Relaxed structures: Pm-3m TmMg(100) on I4/mmm TiAl3(001)

1 cell of TmMg(100) on 1 of TiAl3(001), with [001] along [100]; the film is strained by +2.1% and +2.1% in the plane and −2.4% along its normal. The learned potential PET-MAD placed the film on the substrate, for up to three pairs of terminations. DFT then relaxed up to 6 Å on each side of the interface, with the rest of the substrate held and the rest of the film rigid, and the same atoms of each slab alone.

The strained slab of Pm-3m TmMg(100) alone (4 Mg and 4 Tm atoms), relaxed in r2SCAN+rVV10:
8
Lattice="3.8156 0 0 0 3.8156 0 0 0 26.88" pbc="T T F"
Tm 1.913 1.922 7.042
Mg 0.006 0.014 8.788
Tm 1.913 1.922 10.631
Mg 0.006 0.014 12.48
Tm 1.914 1.922 14.303
Mg 0.007 0.014 16.162
Tm 1.911 1.923 18.065
Mg 0.005 0.014 20.005

The interface (9 Al, 4 Mg, 3 Ti and 4 Tm atoms), relaxed in r2SCAN+rVV10:
20
Lattice="3.8156 0 0 0 3.8156 0 0 0 40.32" pbc="T T F"
Al 1.906 0.002 6.926
Al 0 1.908 6.927
Al 1.907 1.908 9.025
Ti 0.001 3.814 8.966
Al 1.907 0 11.112
Al 0 1.907 11.112
Ti 1.908 1.907 13.249
Al 0 3.815 13.237
Al 0 1.907 15.372
Al 1.908 3.814 15.372
Al 1.908 1.907 17.272
Ti 0 3.815 17.692
Tm 1.911 1.909 20.067
Mg 0.003 0.001 21.912
Tm 1.911 1.908 23.787
Mg 0.003 0 25.621
Tm 1.911 1.908 27.444
Mg 0.004 0 29.303
Tm 1.909 1.909 31.206
Mg 0.003 0 33.146

The interface (9 Al, 4 Mg, 3 Ti and 4 Tm atoms), relaxed in r2SCAN+rVV10:
20
Lattice="3.8156 0 0 0 3.8156 0 0 0 38.4" pbc="T T F"
Al 3.814 3.811 6.661
Ti 1.906 1.902 6.766
Al 3.814 1.909 8.812
Al 1.904 3.814 8.811
Al 1.907 1.908 10.95
Ti 0 0 11.013
Al 3.815 1.907 13.128
Al 1.908 3.815 13.128
Al 0 3.815 15.213
Ti 1.908 1.907 15.299
Al 0 1.907 17.312
Al 1.908 3.815 17.312
Mg 1.909 1.906 19.249
Tm 0.001 3.814 20.506
Mg 1.91 1.906 22.365
Tm 0.002 3.813 24.203
Mg 1.91 1.906 26.025
Tm 3.811 3.815 27.925
Mg 1.909 1.909 29.806
Tm 3.814 0 31.625

The strained slab of Pm-3m TmMg(100) alone (4 Mg and 4 Tm atoms), relaxed in r2SCAN+rVV10:
8
Lattice="3.8156 0 0 0 3.8156 0 0 0 26.88" pbc="T T F"
Mg 1.917 1.896 6.958
Tm 0.009 3.804 8.886
Mg 1.917 1.897 10.759
Tm 0.009 3.805 12.576
Mg 1.917 1.897 14.399
Tm 0.003 3.807 16.298
Mg 1.916 1.901 18.18
Tm 0.006 3.807 19.999
